Relaxed surfaces of TiNbTe4 (P2/m)

Miller indices refer to the conventional cell with roughly a = 6.4 Å, b = 3.7 Å, c = 6.6 Å, beta = 90.1°. A slab's termination, or an adsorbate's site, needn't be the most stable one. Unless it was free, the lattice is the bulk crystal's, which may come from another functional.

A (001) slab (2 Nb, 8 Te and 2 Ti atoms), relaxed in r2SCAN+rVV10:
12
Lattice="3.7338 0 0 0 6.4737 0 0 0 25.086" pbc="T T F"
Te 1.867 1.045 7.403
Te 0 4.337 7.377
Nb 1.867 3.23 9.162
Ti 0 6.467 9.164
Te 0 2.128 10.929
Te 1.867 5.409 10.902
Te 1.867 1.057 14.184
Te 0 4.338 14.157
Nb 1.867 3.235 15.924
Ti 0 6.472 15.922
Te 0 2.129 17.709
Te 1.867 5.421 17.683
